Relaxed structures: P-3m1 PtS2(0001) on R-3m GeSb2Te4(0001)

4 cells of PtS2(0001) on 3 of GeSb2Te4(0001), with [2-1-10] along [10-10]; the film is strained by +3.7% and +3.7% in the plane and −6.1% along its normal. The learned potential PET-MAD placed the film on the substrate, for up to three pairs of terminations. DFT then relaxed up to 6 Å on each side of the interface, with the rest of the substrate held and the rest of the film rigid, and the same atoms of each slab alone.

The interface (6 Ge, 20 Pt, 40 S, 12 Sb and 24 Te atoms), relaxed in r2SCAN+rVV10:
102
Lattice="0 7.3783 0 -6.3898 -3.6891 0 0 0 64" pbc="T T F"
Te -6.388 -1.229 7.389
Te -2.128 -1.229 7.389
Te -4.258 2.46 7.389
Sb -6.384 1.232 9.088
Sb -2.124 1.232 9.088
Sb -4.254 4.921 9.088
Te -6.388 -3.687 11.098
Te -4.258 0.002 11.098
Te -2.129 3.691 11.098
Ge -2.13 -1.23 12.755
Ge -4.26 2.459 12.755
Ge 0 2.459 12.755
Te -4.26 -2.459 14.444
Te -2.13 1.23 14.444
Te 0 4.919 14.444
Sb -4.26 0 16.452
Sb 0 0 16.452
Sb -2.13 3.689 16.452
Te -2.13 -1.23 18.152
Te -4.26 2.459 18.152
Te 0 2.459 18.152
Te -4.26 -2.459 21.108
Te -2.13 1.23 21.108
Te 0 4.919 21.108
Sb -4.26 0 22.808
Sb 0 0 22.808
Sb -2.13 3.689 22.808
Te -2.13 -1.23 24.816
Te -4.26 2.459 24.816
Te 0 2.459 24.816
Ge -4.26 -2.459 26.505
Ge -2.13 1.23 26.505
Ge 0 4.919 26.505
Te -4.263 -0.014 28.172
Te -0.015 0.009 28.166
Te -2.114 3.701 28.166
Sb -6.386 -1.231 30.184
Sb -2.139 -1.227 30.185
Sb -4.258 2.463 30.165
Te -6.346 1.25 31.856
Te -2.178 1.249 31.872
Te -4.261 4.892 31.881
S -4.172 -0.789 35.09
S -0.957 1.043 35.102
S -4.172 2.885 35.085
S -0.993 4.73 35.107
Pt -5.232 -2.644 36.261
Pt -2.042 -0.798 36.26
Pt -5.238 1.046 36.259
Pt -2.042 2.887 36.262
S -6.3 -0.802 37.408
S -3.113 1.043 37.405
S -6.301 2.893 37.408
S -3.1 4.734 37.407
S -4.169 -0.799 39.876
S -0.974 1.046 39.876
S -4.169 2.89 39.876
S -0.974 4.735 39.876
Pt -5.236 -2.641 41.027
Pt -2.041 -0.796 41.027
Pt -5.236 1.048 41.027
Pt -2.041 2.893 41.027
S -6.301 -0.797 42.176
S -3.106 1.048 42.176
S -6.301 2.892 42.176
S -3.106 4.737 42.176
S -4.169 -0.799 44.657
S -0.974 1.046 44.657
S -4.169 2.89 44.657
S -0.974 4.735 44.657
Pt -5.236 -2.641 45.808
Pt -2.041 -0.796 45.808
Pt -5.236 1.048 45.808
Pt -2.041 2.893 45.808
S -6.301 -0.797 46.957
S -3.106 1.048 46.957
S -6.301 2.892 46.957
S -3.106 4.737 46.957
S -4.169 -0.799 49.438
S -0.974 1.046 49.438
S -4.169 2.89 49.438
S -0.974 4.735 49.438
Pt -5.236 -2.641 50.589
Pt -2.041 -0.796 50.589
Pt -5.236 1.048 50.589
Pt -2.041 2.893 50.589
S -6.301 -0.797 51.738
S -3.106 1.048 51.738
S -6.301 2.892 51.738
S -3.106 4.737 51.738
S -4.165 -0.799 54.262
S -0.97 1.045 54.262
S -4.165 2.89 54.262
S -0.97 4.734 54.262
Pt -5.23 -2.645 55.407
Pt -2.035 -0.8 55.407
Pt -5.23 1.044 55.407
Pt -2.035 2.889 55.407
S -6.295 -0.8 56.571
S -3.1 1.045 56.571
S -6.295 2.889 56.571
S -3.1 4.734 56.571

The strained slab of P-3m1 PtS2(0001) alone (20 Pt and 40 S atoms), relaxed in r2SCAN+rVV10:
60
Lattice="0 7.3783 0 -6.3898 -3.6891 0 0 0 34.56" pbc="T T F"
S -4.162 -0.799 6.516
S -0.967 1.046 6.516
S -4.162 2.89 6.516
S -0.967 4.735 6.516
Pt -5.227 -2.644 7.68
Pt -2.032 -0.799 7.68
Pt -5.227 1.046 7.68
Pt -2.032 2.89 7.68
S -6.292 -0.799 8.826
S -3.097 1.045 8.826
S -6.292 2.89 8.826
S -3.097 4.735 8.826
S -4.161 -0.793 11.348
S -0.966 1.052 11.348
S -4.161 2.896 11.348
S -0.966 4.741 11.348
Pt -5.227 -2.635 12.499
Pt -2.032 -0.791 12.499
Pt -5.227 1.054 12.499
Pt -2.032 2.898 12.499
S -6.292 -0.791 13.649
S -3.097 1.054 13.649
S -6.292 2.898 13.649
S -3.097 4.743 13.649
S -4.161 -0.793 16.129
S -0.966 1.052 16.129
S -4.161 2.896 16.129
S -0.966 4.741 16.129
Pt -5.227 -2.635 17.28
Pt -2.032 -0.791 17.28
Pt -5.227 1.054 17.28
Pt -2.032 2.898 17.28
S -6.292 -0.791 18.429
S -3.097 1.054 18.429
S -6.292 2.898 18.429
S -3.097 4.743 18.429
S -4.161 -0.793 20.91
S -0.966 1.052 20.91
S -4.161 2.896 20.91
S -0.966 4.741 20.91
Pt -5.227 -2.635 22.061
Pt -2.032 -0.791 22.061
Pt -5.227 1.054 22.061
Pt -2.032 2.898 22.061
S -6.292 -0.791 23.21
S -3.097 1.054 23.21
S -6.292 2.898 23.21
S -3.097 4.743 23.21
S -4.157 -0.794 25.735
S -0.962 1.051 25.735
S -4.157 2.896 25.735
S -0.962 4.74 25.735
Pt -5.221 -2.639 26.88
Pt -2.026 -0.794 26.88
Pt -5.221 1.05 26.88
Pt -2.026 2.895 26.88
S -6.287 -0.794 28.043
S -3.092 1.051 28.043
S -6.287 2.895 28.043
S -3.092 4.74 28.043
